Relaxed structures from a DFT study of a (001) superlattice of rutile TiO2 and SiO2; 3 and 3 cation planes in turn, stress-free

They can include metastable forms, forms that only their symmetry keeps from distorting, and reference structures, such as a clean host or a free molecule. Many lattices were held, and may come from another functional. Learned potentials proposed many of the starting structures, and made any amorphous part.

A crystal, started in the rutile structure (TiSiO4), relaxed in PBEsol with the lattice free:
{"group": "Amm2", "cell": {"a": 8.541, "b": 6.163, "c": 6.216}, "sites": [["O", "2b", 0.5, 0, 0.3045], ["O", "2b", 0.5, 0, 0.6877], ["O", "4c", 0.1864, 0, 0.3123], ["O", "4c", 0.1899, 0, 0.6855], ["O", "4d", 0, 0.1964, 0.9878], ["O", "8f", 0.3494, 0.198, 0.9958], ["Si", "2b", 0.5, 0, 0.9914], ["Si", "4c", 0.3448, 0, 0.4953], ["Ti", "2a", 0, 0, 0.5365], ["Ti", "4c", 0.1765, 0, 0.0144]]}

A crystal, started in the rutile structure (TiSiO4), relaxed in r2SCAN+rVV10 with the lattice free:
{"group": "Amm2", "cell": {"a": 8.538, "b": 6.146, "c": 6.197}, "sites": [["O", "2b", 0.5, 0, 0.3053], ["O", "2b", 0.5, 0, 0.6882], ["O", "4c", 0.1875, 0, 0.3124], ["O", "4c", 0.1904, 0, 0.6855], ["O", "4d", 0, 0.1963, 0.988], ["O", "8f", 0.3503, 0.1983, 0.9962], ["Si", "2b", 0.5, 0, 0.9913], ["Si", "4c", 0.3453, 0, 0.4957], ["Ti", "2a", 0, 0, 0.5345], ["Ti", "4c", 0.1775, 0, 0.0134]]}

A crystal, started in the rutile structure (TiSiO4), relaxed in LDA with the lattice free:
{"group": "Amm2", "cell": {"a": 8.497, "b": 6.11, "c": 6.157}, "sites": [["O", "2b", 0.5, 0, 0.3032], ["O", "2b", 0.5, 0, 0.6884], ["O", "4c", 0.1857, 0, 0.3124], ["O", "4c", 0.19, 0, 0.6864], ["O", "4d", 0, 0.1966, 0.9865], ["O", "8f", 0.3492, 0.1988, 0.9959], ["Si", "2b", 0.5, 0, 0.9924], ["Si", "4c", 0.3446, 0, 0.4954], ["Ti", "2a", 0, 0, 0.5374], ["Ti", "4c", 0.1761, 0, 0.0136]]}
